Relaxed surfaces of Zn5Se6S4Hg2Al2 (P-4m2)

Miller indices refer to the conventional cell with roughly a = 3.9 Å, c = 28.4 Å. A slab's termination, or an adsorbate's site, needn't be the most stable one. Unless it was free, the lattice is the bulk crystal's, which may come from another functional.

A (001) slab (2 Al, 2 Hg, 4 S, 6 Se and 5 Zn atoms), relaxed in r2SCAN+rVV10:
19
Lattice="3.916 0 0 0 3.916 0 0 0 40.1366" pbc="T T F"
S 1.958 0 7.062
Al 0 0 8.127
Se 0 1.958 9.663
Hg 1.958 1.958 11.419
Se 1.958 0 13.176
Zn 0 0 14.602
S 0 1.958 15.898
Zn 1.958 1.958 17.191
Se 1.958 0 18.631
Zn 0 0 20.068
Se 0 1.958 21.506
Zn 1.958 1.958 22.945
S 1.958 0 24.239
Zn 0 0 25.535
Se 0 1.958 26.96
Hg 1.958 1.958 28.718
Se 1.958 0 30.473
Al 0 0 32.01
S 0 1.958 33.074

A (001) slab (4 Al, 4 Hg, 8 S, 12 Se and 10 Zn atoms), relaxed in r2SCAN+rVV10 with the first 20 atoms held:
38
Lattice="3.916 0 0 0 3.916 0 0 0 68.7128" pbc="T T F"
Zn 0 0 20.068
Se 0 1.958 21.506
Zn 1.958 1.958 22.946
S 1.958 0 24.239
Zn 0 0 25.536
Se 0 1.958 26.961
Hg 1.958 1.958 28.719
Se 1.958 0 30.474
Al 0 0 32.008
S 0 1.958 33.067
S 1.958 0 35.646
Al 0 0 36.705
Se 0 1.958 38.239
Hg 1.958 1.958 39.994
Se 1.958 0 41.752
Zn 0 0 43.177
S 0 1.958 44.473
Zn 1.958 1.958 45.767
Se 1.958 0 47.207
Zn 0 0 48.645
S 1.958 0 7.062
Al 0 0 8.127
Se 0 1.958 9.663
Hg 1.958 1.958 11.419
Se 1.958 0 13.176
Zn 0 0 14.602
S 0 1.958 15.898
Zn 1.958 1.958 17.191
Se 1.958 0 18.631
Se 0 1.958 50.082
Zn 1.958 1.958 51.522
S 1.958 0 52.815
Zn 0 0 54.111
Se 0 1.958 55.536
Hg 1.958 1.958 57.294
Se 1.958 0 59.049
Al 0 0 60.586
S 0 1.958 61.65
